Relaxed crystal structures

Li4La3Pt4 (Immm), relaxed in r2SCAN:
{"group": "Immm", "cell": {"a": 4.096, "b": 7.644, "c": 14.3}, "sites": [["Li", "8l", 0, 0.311, 0.3235], ["La", "2a", 0, 0, 0], ["La", "4j", 0.5, 0, 0.374], ["Pt", "4h", 0, 0.1954, 0.5], ["Pt", "4i", 0, 0, 0.2212]]}

LaMgPt (P-62m), relaxed in r2SCAN:
{"group": "P-62m", "cell": {"a": 7.652, "c": 4.176}, "sites": [["La", "3f", 0.584, 0, 0], ["Mg", "3g", 0.2337, 0, 0.5], ["Pt", "1a", 0, 0, 0], ["Pt", "2d", "1/3", "2/3", 0.5]]}

LaPtAl3 (I4mm), relaxed in r2SCAN:
{"group": "I4mm", "cell": {"a": 4.357, "c": 10.748}, "sites": [["La", "2a", 0, 0, 0], ["Pt", "2a", 0, 0, 0.6409], ["Al", "2a", 0, 0, 0.4115], ["Al", "4b", 0, 0.5, 0.2553]]}

La7Pt3 (P63mc), relaxed in r2SCAN:
{"group": "P6_3mc", "cell": {"a": 10.344, "c": 6.623}, "sites": [["La", "2b", "1/3", "2/3", 0.03], ["La", "6c", 0.1265, 0.8735, 0.2495], ["La", "6c", 0.5363, 0.4637, 0.0587], ["Pt", "6c", 0.8117, 0.1883, 0.2991]]}

Ca6LaPt3 (P63mc), relaxed in r2SCAN:
{"group": "P6_3mc", "cell": {"a": 10.12, "c": 6.668}, "sites": [["La", "2b", "1/3", "2/3", 0.03], ["Ca", "6c", 0.1249, 0.8751, 0.2611], ["Ca", "6c", 0.541, 0.459, 0.0737], ["Pt", "6c", 0.8105, 0.1895, 0.3486]]}

Sr4LaPt2 (C2/c), relaxed in r2SCAN:
{"group": "C2/c", "cell": {"a": 17.928, "b": 7.143, "c": 7.843, "beta": 96.79}, "sites": [["Sr", "8f", 0.0907, 0.098, 0.4139], ["Sr", "8f", 0.2087, 0.5668, 0.3208], ["La", "4e", 0, 0.5626, 0.25], ["Pt", "8f", 0.0941, 0.3074, 0.0705]]}

Sr4LaPt2 (P-1), no spin, relaxed in r2SCAN:
{"group": "P-1", "cell": {"a": 9.439, "b": 7.218, "c": 7.778, "alpha": 89.83, "beta": 96.53, "gamma": 73.78}, "sites": [["Sr", "2i", 0.1977, -0.0111, 0.4082], ["Sr", "2i", 0.1737, 0.8221, 0.9087], ["Sr", "2i", 0.4274, 0.3556, 0.3173], ["Sr", "2i", 0.399, 0.2338, 0.8232], ["La", "2i", 0.01, 0.552, 0.2583], ["Pt", "2i", 0.1579, 0.2256, 0.0642], ["Pt", "2i", 0.2178, 0.5814, 0.5743]]}

Sr7LaPt2 (C2), relaxed in r2SCAN:
{"group": "C2", "cell": {"a": 8.454, "b": 15.055, "c": 7.106, "beta": 92.44}, "sites": [["La", "2a", 0, 0.066, 0], ["Sr", "2a", 0, 0.5698, 0], ["Sr", "2b", 0, 0.9147, 0.5], ["Sr", "2b", 0, 0.4166, 0.5], ["Pt", "4c", 0.7615, -0.0055, 0.7621], ["Sr", "4c", 0.7546, 0.1586, 0.5215], ["Sr", "4c", 0.7484, 0.8237, 0.9798]]}

Na2Sr5LaPt2 (C2), no spin, relaxed in r2SCAN:
{"group": "C2", "cell": {"a": 8.395, "b": 14.747, "c": 6.919, "beta": 92.32}, "sites": [["La", "2a", 0, 0.069, 0], ["Sr", "2a", 0, 0.5745, 0], ["Sr", "2b", 0, 0.9149, 0.5], ["Sr", "2b", 0, 0.4165, 0.5], ["Pt", "4c", 0.7621, -0.0026, 0.7624], ["Sr", "4c", 0.7543, 0.1613, 0.5157], ["Na", "4c", 0.7443, 0.8287, 0.9876]]}

Ba4Sr3LaPt2 (C2), relaxed in r2SCAN:
{"group": "C2", "cell": {"a": 8.59, "b": 15.542, "c": 7.267, "beta": 93.19}, "sites": [["La", "2a", 0, 0.061, 0], ["Sr", "2a", 0, 0.563, 0], ["Sr", "2b", 0, 0.9178, 0.5], ["Sr", "2b", 0, 0.4181, 0.5], ["Pt", "4c", 0.7621, -0.0081, 0.7634], ["Ba", "4c", 0.7548, 0.157, 0.5278], ["Ba", "4c", 0.7492, 0.8216, 0.9766]]}

Ca7LaPt2 (C2), relaxed in r2SCAN:
{"group": "C2", "cell": {"a": 7.993, "b": 13.984, "c": 6.644, "beta": 91.06}, "sites": [["La", "2a", 0, 0.076, 0], ["Ca", "2a", 0, 0.5761, 0], ["Ca", "2b", 0, 0.9114, 0.5], ["Ca", "2b", 0, 0.4117, 0.5], ["Pt", "4c", 0.7534, -0.005, 0.7522], ["Ca", "4c", 0.75, 0.1615, 0.508], ["Ca", "4c", 0.7485, 0.8268, 0.9896]]}

Sr7LaPt2 (C2/m), relaxed in r2SCAN:
{"group": "C2/m", "cell": {"a": 14.967, "b": 17.254, "c": 7.132, "beta": 90.68}, "sites": [["Pt", "4g", 0, 0.1227, 0], ["Pt", "4i", 0.2533, 0, -0.0003], ["La", "4i", 0.0893, 0, 0.1984], ["Sr", "4i", 0.5864, 0, 0.2442], ["Sr", "8j", 0.8359, 0.1211, 0.2473], ["Sr", "8j", 0.0816, 0.2465, 0.2445], ["Sr", "8j", 0.333, 0.1226, 0.2451]]}

Sr7LaPt2 (Cmmm), relaxed in r2SCAN:
{"group": "Cmmm", "cell": {"a": 17.154, "b": 12.218, "c": 4.294}, "sites": [["La", "2a", 0, 0, 0], ["Sr", "2b", 0.5, 0, 0], ["Sr", "4g", 0.2418, 0, 0], ["Pt", "4h", 0.1174, 0, 0.5], ["Sr", "8q", 0.1235, 0.246, 0.5]]}

Sr7LaPt2 (R-3m), relaxed in r2SCAN:
{"group": "R-3m", "cell": {"a": 4.338, "c": 83.926}, "sites": [["La", "3a", 0, 0, 0], ["Sr", "3b", 0, 0, 0.5], ["Sr", "6c", 0, 0, 0.1247], ["Sr", "6c", 0, 0, 0.2505], ["Sr", "6c", 0, 0, 0.3729], ["Pt", "6c", 0, 0, 0.3139]]}

Ca7LaPt2 (C2/m), relaxed in r2SCAN:
{"group": "C2/m", "cell": {"a": 14.043, "b": 16.081, "c": 6.638, "beta": 90.42}, "sites": [["Pt", "4g", 0, 0.1319, 0], ["Pt", "4i", 0.2629, 0, -0.0019], ["La", "4i", 0.0908, 0, 0.219], ["Ca", "4i", 0.5797, 0, 0.253], ["Ca", "8j", 0.8307, 0.1252, 0.2416], ["Ca", "8j", 0.0833, 0.252, 0.2537], ["Ca", "8j", 0.3378, 0.1257, 0.2483]]}
